Relaxed structures: I4/mmm In(101) on Fm-3m NaCl(100)

5 cells of In(101) on 3 of NaCl(100), with [1-3-1] along [001]; the film is strained by +0.3% and −3.2% in the plane and +2.7% along its normal. The learned potential PET-MAD placed the film on the substrate, for up to three pairs of terminations. DFT then relaxed up to 6 Å on each side of the interface, with the rest of the substrate held and the rest of the film rigid, and the same atoms of each slab alone.

The interface (Cl21In25Na21), relaxed in r2SCAN+rVV10:
67
Lattice="3.9255 3.9255 0 -7.8509 3.9255 0 0 0 44.8" pbc="T T F"
Cl -1.96 1.96 6.87
Cl -5.885 5.886 6.87
Cl -1.96 5.886 6.87
Na -7.848 3.925 6.976
Na -3.922 3.925 6.976
Na 0.003 3.925 6.976
Na -1.952 1.968 9.684
Cl -7.848 3.925 9.715
Cl -3.923 3.925 9.715
Cl 0.003 3.925 9.715
Na -5.877 5.893 9.684
Na -1.952 5.893 9.684
Na 0 0 12.482
Cl -1.963 1.963 12.482
Cl 1.963 1.963 12.482
Na -3.925 3.925 12.482
Na 0 3.925 12.482
Cl -1.963 5.888 12.482
Cl 0 0 15.258
Na -1.963 1.963 15.258
Na 1.963 1.963 15.258
Cl -3.925 3.925 15.258
Cl 0 3.925 15.258
Na -1.963 5.888 15.258
Na 0 0 18.033
Cl -1.963 1.963 18.033
Cl 1.963 1.963 18.033
Na -3.925 3.925 18.033
Na 0 3.925 18.033
Cl -1.963 5.888 18.033
Na -1.955 1.963 20.814
Cl -7.844 3.926 20.82
Cl -3.917 3.925 20.817
Cl 0.005 3.928 20.817
Na -5.882 5.889 20.817
Na -1.956 5.89 20.814
Cl -1.96 1.974 23.623
Na -7.84 3.929 23.573
Na -3.919 3.935 23.563
Na 0.019 3.921 23.564
Cl -5.877 5.889 23.605
Cl -1.943 5.885 23.627
In -2.373 2.399 26.957
In -1.606 5.554 26.957
In -0.032 0.047 27.137
In 0.761 3.187 27.077
In -4.746 4.763 27.072
In -1.021 3.874 29.744
In 1.367 1.518 29.788
In -4.14 3.071 29.752
In 2.123 4.674 29.77
In -3.334 6.207 29.781
In -0.331 2.08 32.515
In 2.809 2.865 32.515
In -5.827 3.65 32.515
In -2.687 4.435 32.515
In 0.454 5.22 32.515
In 0.214 0.232 35.234
In -2.141 2.588 35.234
In 0.999 3.373 35.234
In -4.496 4.943 35.234
In -1.356 5.728 35.234
In -3.947 3.114 37.985
In -0.807 3.899 37.985
In 2.334 4.684 37.985
In -6.302 5.47 37.985
In -3.162 6.255 37.985

The strained slab of I4/mmm In(101) alone (In25), relaxed in r2SCAN+rVV10:
25
Lattice="3.9255 3.9255 0 -7.8509 3.9255 0 0 0 24" pbc="T T F"
In -0.011 0.149 6.505
In -2.366 2.505 6.506
In 0.774 3.29 6.506
In -4.721 4.86 6.505
In -1.581 5.645 6.505
In 1.328 1.504 9.23
In -4.168 3.074 9.23
In -1.028 3.859 9.23
In 2.113 4.644 9.23
In -3.383 6.214 9.23
In -0.478 2.012 11.981
In 2.662 2.797 11.981
In -5.974 3.582 11.981
In -2.834 4.367 11.981
In 0.307 5.152 11.981
In 0.067 0.164 14.7
In -2.288 2.519 14.7
In 0.852 3.304 14.7
In -4.643 4.874 14.7
In -1.503 5.66 14.7
In 1.402 1.476 17.451
In -4.094 3.046 17.451
In -0.954 3.831 17.451
In 2.187 4.616 17.451
In -3.309 6.186 17.451
